Relaxed structures from a DFT study of a free-standing 2.28 nm thick (001) film of TaP (I41md); 16 atomic layers, unlike faces with the top one Ta-terminated

They can include metastable forms, forms that only their symmetry keeps from distorting, and reference structures, such as a clean host or a free molecule. Many lattices were held, and may come from another functional.

A film (8 P and 8 Ta atoms), relaxed in PBEsol:
16
Lattice="3.3248 0 0 0 3.3248 0 0 0 35.9" pbc="T T F"
P 1.662 0 7.632
Ta 0 1.662 8.559
P 0 0 10.453
Ta 1.662 1.662 11.396
P 0 1.662 13.279
Ta 1.662 0 14.21
P 1.662 1.662 16.094
Ta 0 0 17.022
P 1.662 0 18.905
Ta 0 1.662 19.833
P 0 0 21.713
Ta 1.662 1.662 22.641
P 0 1.662 24.516
Ta 1.662 0 25.447
P 1.662 1.662 27.35
Ta 0 0 28.151

A film (8 P and 8 Ta atoms), relaxed in r2SCAN:
16
Lattice="3.3248 0 0 0 3.3248 0 0 0 35.9" pbc="T T F"
P 1.662 0 7.466
Ta 0 1.662 8.428
P 0 0 10.34
Ta 1.662 1.662 11.307
P 0 1.662 13.207
Ta 1.662 0 14.165
P 1.662 1.662 16.066
Ta 0 0 17.017
P 1.662 0 18.918
Ta 0 1.662 19.869
P 0 0 21.766
Ta 1.662 1.662 22.717
P 0 1.662 24.608
Ta 1.662 0 25.562
P 1.662 1.662 27.483
Ta 0 0 28.28

A film (8 P and 8 Ta atoms, net moment 1.2 μB), relaxed in r2SCAN:
16
Lattice="3.3248 0 0 0 3.3248 0 0 0 35.9" pbc="T T F"
P 1.662 0 7.466
Ta 0 1.662 8.429
P 0 0 10.34
Ta 1.662 1.662 11.307
P 0 1.662 13.207
Ta 1.662 0 14.164
P 1.662 1.662 16.065
Ta 0 0 17.017
P 1.662 0 18.917
Ta 0 1.662 19.867
P 0 0 21.765
Ta 1.662 1.662 22.715
P 0 1.662 24.61
Ta 1.662 0 25.566
P 1.662 1.662 27.5
Ta 0 0 28.264
